Relaxed structures: amorphous Zr76Hf12Ti12 oxide

A learned potential made each cell by melting and quenching, and DFT then relaxed it at 0 K.

A cell of the glass, with its volume free (Hf4O66Ti4Zr25), relaxed in r2SCAN+rVV10:
99
Lattice="10.5462 0 0 0 10.5462 0 0 0 10.5462" pbc="T T T"
Zr 1.132 4.96 0.133
Ti 8.771 0.516 0.242
O 7.913 2.166 0.169
O 4.607 8.362 0.239
O 4.138 0.828 0.376
Zr 6.647 8.745 0.424
O 10.405 6.476 0.469
Zr 5.967 1.773 0.924
Ti 2.681 1.943 0.882
O 3.01 5.921 1.003
O 7.998 7.171 1.136
O 4.178 3.173 1.222
O 10.081 1.031 1.27
O 7.207 0.059 1.514
O 0.689 8.809 1.642
Hf 7.341 5.148 1.686
Hf 2.476 7.832 1.778
O 1.646 3.768 1.872
O 5.413 5.8 2.07
O 6.739 3.245 2.22
Zr 9.826 7.365 2.288
O 3.351 9.502 2.269
O 6.202 8.396 2.415
O 1.999 1.243 2.452
O 9.234 5.162 2.507
Zr 3.717 4.765 2.64
O 1.21 6.603 2.755
Zr 0.244 10.45 2.785
O 9.095 9.335 2.948
O 5.308 1.092 3.081
O 3.567 6.874 3.555
Zr 7.114 9.849 3.603
Hf 1.192 2.976 3.737
O 7.125 5.736 3.816
Zr 3.596 0.121 3.867
Zr 5.648 7.123 3.906
O 10.337 1.472 4.124
Zr 6.291 2.609 4.241
O 1.533 9.648 4.21
O 4.793 4.026 4.282
O 2.37 4.62 4.326
O 9.997 7.01 4.332
Zr 8.889 5.069 4.547
O 5.144 9.249 4.539
O 7.574 0.931 4.638
O 2.67 2.021 4.675
Zr 1.709 6.758 4.787
O 7.643 8.261 4.828
O 7.981 3.323 5.095
O -0.001 3.946 5.094
Zr 9.155 1.632 5.852
O 5.263 2.086 5.946
Ti 9.114 7.944 5.94
O 3.373 10.428 5.944
Zr 3.536 3.313 6.027
O 5.588 7.032 6.047
O 2.839 7.938 6.057
Zr 1.377 9.912 6.249
O 9.134 5.958 6.338
O 0.464 8.041 6.324
O 9.279 10.03 6.326
O 1.681 5.771 6.532
Zr 4.641 8.888 6.593
O 0.626 1.124 6.823
O 6.415 9.869 7.014
Zr 0.095 4.729 7.229
O 4.472 4.65 7.314
O 9.563 2.981 7.404
O 1.724 3.43 7.362
O 7.599 1.544 7.548
O 8.536 7.959 7.727
O 7.348 4.708 7.849
Zr 5.938 6.061 7.803
Zr 5.566 1.151 7.864
O 3.73 2.148 7.9
Zr 1.887 7.275 7.971
Hf 8.136 9.959 8.118
O 1.826 9.349 8.18
O 4.087 7.374 8.261
O 4.348 10.084 8.357
Zr 0.795 2.019 8.643
O 0.069 6.325 8.574
Zr 8.125 3.23 8.953
O 9.546 0.816 9.095
Zr 3.95 3.76 9.112
O 2.542 5.535 9.206
O 5.799 2.659 9.42
O 6.701 7.352 9.351
O 10.362 3.773 9.478
Zr 8.806 6.863 9.634
O 6.703 10.536 9.609
O 5.156 5.329 9.75
Zr 3.1 9.82 9.825
O 2.193 3.141 10.009
O 1.745 0.776 10.123
Ti 4.038 6.735 10.061
O 8.687 9.068 10.099
O 2.289 7.93 10.207
O 8.051 4.965 10.319

A cell of the glass, with its volume free (Hf4O66Ti4Zr25), relaxed in r2SCAN+rVV10:
99
Lattice="10.9597 0 0 0 10.9597 0 0 0 10.9597" pbc="T T T"
O 0.09 0.467 0.57
Zr 7.806 6.206 0.59
O 8.444 0.002 0.673
Zr 1.818 1.59 0.669
O 5.851 5.664 0.762
O 3.139 10.873 0.882
Zr 4.464 4.112 0.967
O 5.765 10.383 0.975
O 2.434 3.537 1.198
Zr 1.588 5.602 1.374
O 4.505 7.961 1.419
O 10.049 8.844 1.376
O 10.289 2.989 1.593
O 10.402 5.967 1.552
Zr 7.473 9.55 1.9
Hf 9.446 1.154 2.052
O 1.567 7.463 2.055
O 8.099 4.908 2.166
O 7.593 7.528 2.369
Zr 4.297 9.59 2.437
O 7.789 2.049 2.509
O 2.205 1.653 2.646
Ti 10.004 4.46 2.608
O 3.421 5.327 2.6
Ti 10.861 7.845 2.638
O 4.806 3.093 2.701
O 0.921 4.581 3.095
O 8.715 10.354 3.226
Zr 6.719 3.389 3.429
O 6.07 10.108 3.444
Zr 2.608 3.495 3.559
O 10.591 0.913 3.692
O 6.141 5.367 3.844
O 0.358 9.295 3.821
O 2.766 9.807 3.75
O 9.888 6.889 3.91
Zr 1.612 0.429 4.064
Zr 7.963 6.375 4.101
O 4.74 8.19 4.102
Hf 4.269 6.279 4.199
O 9.055 4.136 4.292
O 1.237 2.642 4.94
O 2.411 6.942 4.859
Zr 9.74 10.332 4.971
O 3.585 4.366 5.143
O 3.321 1.153 5.192
O 6.877 2.837 5.328
O 7.121 7.671 5.373
Zr 1.746 8.617 5.419
Zr 5.927 9.332 5.367
O 7.895 10.086 5.9
O 0.749 10.936 5.883
O 5.022 6.268 6.116
O 10.555 8.692 6.066
O 9.353 1.229 6.193
Zr 8.511 3.588 6.19
O 3.573 9.645 6.242
O 8.088 5.508 6.347
O 5.699 0.302 6.494
Hf 0.348 1.919 6.466
Ti 3.894 0.645 6.764
Zr 4.108 4.718 7.062
Hf 6.644 6.564 7.319
Zr 7.661 0.528 7.361
O 10.312 3.434 7.431
O 1.818 7.945 7.456
O 5.787 8.569 7.455
O 1.943 1.534 7.608
O 4.295 2.614 7.764
Zr 10.236 7.811 7.776
O 7.81 2.517 7.942
O 5.975 4.645 7.943
O 8.268 7.73 7.993
O 10.951 5.98 8.126
Zr 3.718 8.743 8.116
O 2.366 4.449 8.193
O 3.977 6.503 8.372
O 3.601 10.718 8.581
O 8.581 10.33 8.79
Ti 2.439 2.702 8.856
Zr 6.055 2.8 8.899
Zr 1.955 6.443 9.028
O 6.195 0.715 9.099
Zr 7.081 8.906 9.237
Zr 10.451 4.376 9.333
O 10.857 8.67 9.411
O 6.481 6.872 9.525
O 5.09 9.061 9.835
O 0.889 2.724 9.867
O 2.777 8.023 9.937
O 8.8 5.02 10.167
O 3.407 1.941 10.256
Zr 4.615 0.089 10.41
O 0.806 5.442 10.418
Zr 4.649 7.089 10.62
Zr 9.941 9.902 10.682
O 5.769 3.1 10.785
O 3.302 5.559 10.834
O 8.006 8.412 10.936

A cell of the glass, with its volume free (Hf4O66Ti4Zr25), relaxed in r2SCAN+rVV10:
99
Lattice="10.5717 0 0 0 10.5717 0 0 0 10.5717" pbc="T T T"
O 0.562 1.369 0.034
Zr 9.096 8.118 0.338
O 1.89 8.074 0.54
Zr 5.774 10.019 0.469
O 0.024 4.218 0.656
Zr 1.387 6.096 0.924
Zr 9.341 1.006 1.005
Zr 6.307 5.623 0.979
Zr 1.708 2.646 1.09
O 8.105 2.781 1.247
O 5.018 1.536 1.563
O 10.123 9.777 1.555
O 7.413 0.385 1.707
O 5.045 6.845 1.811
O 10.324 7.149 1.756
O 2.294 4.456 1.927
O 8.186 5.411 1.92
Ti 9.367 4.018 2.068
Ti 6.577 2.234 2.236
O 5.74 4.048 2.194
O 7.895 8.297 2.193
O 10.354 2.305 2.406
O 5.345 9.586 2.45
O 2.268 1.621 2.709
Zr 1.023 8.784 2.685
O 2.268 6.889 2.811
O 2.968 9.458 2.854
Zr 3.994 0.655 3.113
Zr 4.209 7.836 3.305
O 10.283 4.968 3.394
Zr 8.944 6.828 3.371
Hf 7.18 9.814 3.525
O 7.448 3.296 3.743
O 6.102 1.205 3.835
Zr 2.548 4.919 3.9
Ti 5.936 4.45 4.099
O 10.497 7.992 4.128
O 9 0.567 4.206
O 6.702 6.07 4.172
Zr 0.398 1.686 4.347
O 4.169 3.512 4.272
O 0.948 10.279 4.334
O 4.12 6.103 4.539
O 8.203 8.422 4.634
O 5.779 8.561 4.619
O 1.428 3.424 4.799
O 3.748 0.716 5.195
O 8.853 5.92 5.272
Zr 7.686 1.972 5.406
O 9.53 2.912 5.396
O 1.528 5.978 5.39
O 3.331 8.645 5.53
Hf 10.43 4.755 5.564
Zr 9.72 9.491 5.571
O 7.146 10.544 5.706
O 6.168 3.674 5.933
Zr 7.219 7.14 5.965
Zr 4.287 2.664 6.171
Zr 5.192 9.662 6.268
O 0.68 1.095 6.37
Zr 3.228 6.753 6.454
Zr 2.18 10.307 6.454
O 0.787 8.846 6.592
O 3.34 4.617 6.837
O 8.993 7.915 6.907
O 5.132 7.212 6.989
O 5.438 1.044 7.123
O 9.26 0.053 7.309
O 2.857 1.925 7.443
O 7.685 2.293 7.46
O 10.405 5.421 7.527
O 6.685 8.951 7.522
O 7.227 5.914 7.588
O 3.846 9.886 7.836
Zr 0.032 7.527 8.015
Zr 7.462 0.289 8.201
Zr 6.717 4.059 8.162
O 2.259 7.441 8.152
O 4.823 3.189 8.332
Zr 0.081 1.081 8.513
O 0.647 3.159 8.576
Hf 2.66 3.817 8.574
O 1.639 10.398 8.607
Hf 4.179 1.188 8.928
Zr 6.312 7.426 8.938
Ti 10.114 4.632 9.249
O 8.445 4.128 9.308
O 10.077 8.904 9.363
O 8.86 0.992 9.621
Zr 2.837 8.886 9.576
O 6.053 0.943 9.664
O 5.712 5.316 9.659
O 2.107 5.22 9.815
O 10.283 6.432 9.891
O 7.342 9.249 9.933
O 4.816 8.259 9.958
O 3.048 2.528 10.127
O 7.592 6.823 10.401
O 3.777 10.478 10.507

A cell of the glass, with its volume free (Hf4O68Ti4Zr26), relaxed in r2SCAN+rVV10:
102
Lattice="10.8455 0 0 0 10.8455 0 0 0 10.8455" pbc="T T T"
O 1.658 2.529 0.322
O 5.436 2.732 0.335
O 10.245 4.01 0.266
Zr 8.931 10.621 0.251
O 6.889 0.534 0.381
O 4.816 8.783 0.36
O 3.438 0.318 0.649
O 9.185 6.375 0.659
O 2.15 8.888 0.786
O 1.081 6.095 0.859
Zr 3.53 2.286 1.003
Hf 5.186 4.902 0.976
O 6.303 6.761 1.085
Zr 10.825 2.301 1.564
O 3.864 6.348 1.579
Zr 8.104 7.861 1.612
O 0.413 0.264 1.674
Zr 6.917 2.086 1.675
O 8.892 1.312 1.845
O 6.874 4.247 1.985
O 9.281 9.452 2.001
Zr 10.309 5.435 2.14
Zr 4.864 8.053 2.24
Zr 2.227 10.378 2.16
O 3.909 3.901 2.356
O 1.074 4.077 2.381
O 2.812 1.531 2.848
Zr 2.486 5.503 2.865
O 5.544 1.805 2.998
O 6.736 8.471 3.022
O 9.365 3.825 3.068
O 3.879 9.593 3.173
O 8.738 6.468 3.274
O 0.702 6.51 3.534
Zr 10.189 10.588 3.507
O 0.065 1.756 3.603
Zr 7.5 4.849 3.821
O 1.152 9.696 3.85
O 3.8 7.104 3.969
Zr 3.911 2.665 4.194
O 5.594 4.125 4.558
O 2.999 4.611 4.632
O 9.468 8.951 4.595
Ti 9.735 2.64 4.704
O 6.596 6.405 4.882
Zr 7.577 8.153 4.975
O 9.092 0.822 5.128
Zr 3.462 9.005 5.111
O 8.036 3.481 5.166
Zr 0.147 7.512 5.227
O 5.713 9.124 5.24
Zr 4.639 5.775 5.495
O 4.938 1.997 5.844
O 10.723 3.481 5.846
O 2.475 2.354 5.929
O 1.722 8.45 6.1
O 9.214 7.062 6.241
O 1.012 6.039 6.443
Zr 6.476 3.127 6.471
O 4.161 7.603 6.491
O 3.888 10.398 6.567
Hf 1.582 3.994 6.806
O 7.612 9.062 6.887
O 3.314 5.239 7.045
Ti 5.672 9.727 7.003
Hf 8.635 0.141 7.077
O 5.826 4.951 7.052
O 6.483 0.466 7.233
Zr 3.65 1.524 7.512
O 8.039 2.233 7.568
Zr 2.478 7.115 7.614
O 10.396 1.149 7.673
O 10.025 9.529 7.659
Ti 9.079 7.813 7.94
O 5.437 2.794 8.274
O 2.903 3.215 8.367
O 8.97 4.622 8.46
O 0.537 3.705 8.581
O 2.056 0.346 8.733
Zr 4.452 4.63 8.695
O 5.304 9.089 8.706
Zr 9.611 2.7 8.854
O 7.676 6.974 8.926
Ti 0.304 10.788 8.901
O 4.328 6.675 9.022
O 10.366 7.221 8.961
O 2.201 8.618 9.001
O 8.258 0.194 9.121
O 4.606 0.661 9.201
O 1.79 6.053 9.247
Zr 6.58 1.417 9.373
Zr 5.962 7.538 9.867
Zr 3.602 9.884 9.927
O 6.116 5.147 10
Zr 8.22 5.096 10.084
O 7.908 2.937 10.223
O 10.332 1.262 10.265
Hf 1.38 4.41 10.316
O 10.625 9.542 10.254
Zr 0.945 7.738 10.385
O 3.509 4.31 10.652
O 7.716 8.853 10.805

A cell of the glass, with its volume free (Hf4O66Ti4Zr25), relaxed in r2SCAN+rVV10:
99
Lattice="10.4955 0 0 0 10.4955 0 0 0 10.4955" pbc="T T T"
O 8.901 7.211 0.023
O 2.279 0.452 0.052
O 4.92 10.373 0.195
Zr 0.364 7.022 0.615
Ti 0.384 0.261 0.799
O 6.873 5.478 1.071
Zr 7.028 7.47 1.14
Zr 9.948 3.649 1.182
O 3.048 5.552 1.19
Ti 3.873 7.214 1.213
O 7.175 1.028 1.281
O 5.457 3.518 1.306
Zr 3.598 0.086 1.62
O 9.46 9.979 1.573
Zr 3.502 3.655 1.726
O 10.442 5.489 1.964
O 3.179 8.68 2.099
O 0.577 8.064 2.319
O 1.53 0.113 2.406
O 5.29 7.069 2.449
O 8.329 3.745 2.46
O 7.123 9.078 2.594
O 10.097 2.073 2.664
O 3.45 1.842 2.794
O 1.61 3.659 2.751
O 8.223 6.895 2.82
Ti 6.709 0.556 2.923
Zr 6.432 4.554 2.914
O 5.07 10.326 3.208
Zr 9.207 8.833 3.284
Zr 1.404 1.756 3.639
O 6.423 2.366 3.623
O 4.485 4.274 3.589
Zr 1.039 5.483 3.72
O 2.559 6.755 3.894
Zr 1.884 8.72 3.919
Zr 8.672 2.592 4.198
Zr 5.907 8.19 4.199
O 8.082 0.453 4.283
O 10.367 7.059 4.46
O 0.091 9.723 4.483
Zr 4.446 2.527 4.681
O 6.342 6.252 4.715
O 10.055 4.359 4.75
Zr 8.618 6.151 4.774
O 7.537 4.237 4.871
O 3.901 8.466 4.912
O 2.396 0.101 5.023
O 7.972 8.396 4.984
O 10.486 1.856 5.248
O 2.482 2.638 5.245
O 1.894 5.145 5.651
O 5.271 0.979 5.76
Zr 3.129 6.727 6.029
O 5.818 9.007 6.137
O 1.761 8.275 6.23
Hf 0.589 0.104 6.288
O 5.146 3.565 6.292
Zr 0.885 3.558 6.404
Hf 7.613 9.962 6.416
Zr 3.923 10.055 6.502
Zr 6.436 5.145 6.675
O 8.379 5.986 6.74
O 7.9 1.546 6.86
O 5.015 6.535 7.007
O 9.555 9.783 7.196
Hf 5.867 1.993 7.53
O 0.393 1.728 7.712
O 9.854 4.073 7.679
O 7.684 8.334 7.751
O 1.959 10.29 7.766
O 3.892 1.406 7.897
O 2.426 6.386 7.918
O 7.135 3.672 7.969
O 3.891 8.679 8.039
O 2.104 3.66 8.052
O 6.198 10.439 8.102
Zr 5.799 7.974 8.426
O 10.368 7.337 8.507
Zr 1.78 8.3 8.454
Zr 8.993 2.335 8.554
Zr 9.105 5.707 8.664
Zr 2.204 1.722 8.929
O 6.964 6.048 8.863
Zr 8.985 9.014 9.181
O 4.553 4.741 9.306
O 8.533 0.514 9.41
Hf 2.564 5.061 9.448
O 6.197 2.138 9.56
Zr 6.32 4.246 9.998
O 0.413 9.269 10.021
Ti 6.565 0.394 10.142
O 8.613 3.869 10.053
O 0.48 5.148 10.052
O 7.104 8.954 10.145
O 2.267 7.339 10.264
O 0.048 1.959 10.444
O 5.098 7.455 10.403
O 2.689 3.115 10.472

A cell of the glass, with its volume free (Hf4O66Ti4Zr25), relaxed in r2SCAN+rVV10:
99
Lattice="10.577 0 0 0 10.577 0 0 0 10.577" pbc="T T T"
O 2.63 0.884 0.403
Zr 7.961 1.249 0.522
O 6.105 2.317 0.46
O 8.57 5.022 0.453
O 10.497 6.966 0.477
Zr 6.905 6.336 0.794
O 9.534 0.071 0.851
Hf 4.692 0.745 0.967
O 5.307 4.73 0.971
O 3.072 8.009 1.033
Zr 0.209 4.896 1.056
O 6.523 10.413 1.421
Zr 0.842 1.001 1.487
O 10.496 2.834 1.461
Zr 9.636 8.647 1.511
Zr 3.785 6.168 1.604
O 1.039 9.518 1.637
O 2.132 4.87 1.846
O 7.886 2.559 2.227
O 8.012 7.462 2.199
Ti 6.248 3.528 2.404
O 5.494 7.223 2.383
O 4.816 2.167 2.544
O 4.213 10.109 2.524
Ti 2.663 9.084 2.555
O 7.095 5.225 2.849
O 2.075 1.87 2.887
O 10.053 4.899 2.895
Zr 6.542 9.108 3.043
O 10.367 7.572 3.148
O 8.584 9.607 3.141
O 2.783 7.386 3.32
O 10.35 0.992 3.515
Hf 9.553 2.964 3.463
O 4.232 5.109 3.459
Zr 2.526 3.974 3.746
Hf 8.783 6.282 3.703
O 1.681 9.622 4.072
O 6.203 3.291 4.25
O 6.706 0.1 4.388
Zr 5.083 1.441 4.489
Zr 5.528 6.431 4.493
Zr 1.204 7.528 4.624
O 5.209 8.507 4.586
Zr 8.89 0.104 4.826
Zr 1.802 1.09 4.761
O 0.684 3.156 4.777
O 1.691 5.485 4.819
O 8.498 2.07 4.938
O 8.809 4.493 4.917
O 7.509 7.351 4.896
O 3.313 2.622 5.008
O 3.68 0.144 5.192
O 10.039 6.575 5.482
O 9.763 9.096 5.856
Zr 7.339 3.42 6.052
Zr 0.113 4.724 6.059
O 4.369 6.779 6.084
O 6.458 5.292 6.219
O 0.367 0.729 6.253
O 5.902 1.925 6.285
O 2.048 8.315 6.305
Zr 4.096 8.995 6.304
Zr 8.667 7.586 6.776
O 8.322 0.748 7.164
O 9.398 3.514 7.234
Zr 0.867 9.565 7.425
O 5.708 9.984 7.366
O 1.265 5.683 7.474
O 2.834 10.397 7.585
Hf 5.456 6.235 7.747
Ti 6.44 0.979 7.817
O 6.939 7.697 7.797
Zr 9.964 1.681 7.931
O 1.548 2.716 7.943
O 9.212 5.988 7.99
O 4.259 4.659 8.113
O 6.958 3.103 8.203
O 4.373 7.99 8.191
O 9.936 8.384 8.252
O 4.809 1.608 8.834
Zr 2.333 4.458 8.756
Zr 2.705 1.276 8.935
O 0.651 0.458 8.963
Zr 8.542 4.358 9.11
Zr 0.396 6.821 9.087
O 1.715 8.447 9.073
O 6.661 5.271 9.307
Zr 6.228 8.905 9.381
O 7.101 0.22 9.489
Zr 5.296 3.547 9.591
O 0.257 4.633 9.621
O 9.012 2.342 9.674
Ti 3.356 8.088 9.792
O 2.549 6.176 9.93
O 3.283 3.216 10.034
O 4.435 9.726 10.147
O 5.18 7.122 10.303
O 7.711 8.089 10.476
